Relaxed surfaces of RbCoSe2 (C2/c)

Miller indices refer to the conventional cell with roughly a = 7.4 Å, b = 12.0 Å, c = 5.5 Å, beta = 112.4°. A slab's termination, or an adsorbate's site, needn't be the most stable one. Unless it was free, the lattice is the bulk crystal's, which may come from another functional.

A (010) slab (4 Co, 4 Rb and 8 Se atoms), relaxed in r2SCAN+rVV10:
16
Lattice="5.6771 0 0 2.8475 6.7415 0 0 0 25.096" pbc="T T F"
Rb 1.419 0 8.031
Se 4.263 2.084 8.296
Se 7.101 4.658 8.296
Co 2.843 3.371 9.58
Co 5.682 3.371 9.613
Se 1.44 2.075 10.907
Se 4.246 4.667 10.907
Rb 4.258 0 11.259
Rb 2.843 3.371 13.837
Se 5.661 1.296 14.189
Se 5.702 5.446 14.189
Co 1.419 0 15.484
Co 4.258 0 15.516
Se 2.838 1.287 16.8
Se 2.848 5.454 16.8
Rb 5.682 3.371 17.064

A (130) slab (8 Co, 8 Rb and 16 Se atoms), relaxed in r2SCAN+rVV10:
32
Lattice="5.6771 0 0 -1.4058 11.6931 0 0 0 29.5891" pbc="T T F"
Se 5.638 0.286 8.085
Se 1.401 9.869 9.346
Rb -0.021 3.447 9.501
Co -0.026 11.607 9.82
Co 2.819 11.628 9.853
Rb 4.238 8.076 9.992
Se 2.785 1.714 10.262
Se 1.398 6.234 11.091
Se 4.252 11.175 11.645
Se 4.292 3.983 12.572
Co 0.006 5.813 12.939
Co 2.846 5.778 12.885
Rb 1.397 9.537 12.917
Se 4.248 7.558 13.425
Rb 1.423 2.056 13.462
Se 1.444 5.426 14.696
Se 4.234 0.47 14.893
Rb 4.255 3.84 16.126
Se 0.024 10.032 16.163
Co -0.006 0.083 16.649
Co 2.831 0.118 16.704
Rb 2.875 8.053 16.672
Se 1.385 1.913 17.017
Se 0.019 6.414 17.943
Se 2.873 11.355 18.497
Se 2.892 4.182 19.326
Rb 0.033 9.514 19.596
Co 1.452 5.962 19.736
Co 4.297 5.982 19.768
Rb 0.021 2.449 20.087
Se 2.871 7.721 20.242
Se 0.039 5.611 21.503
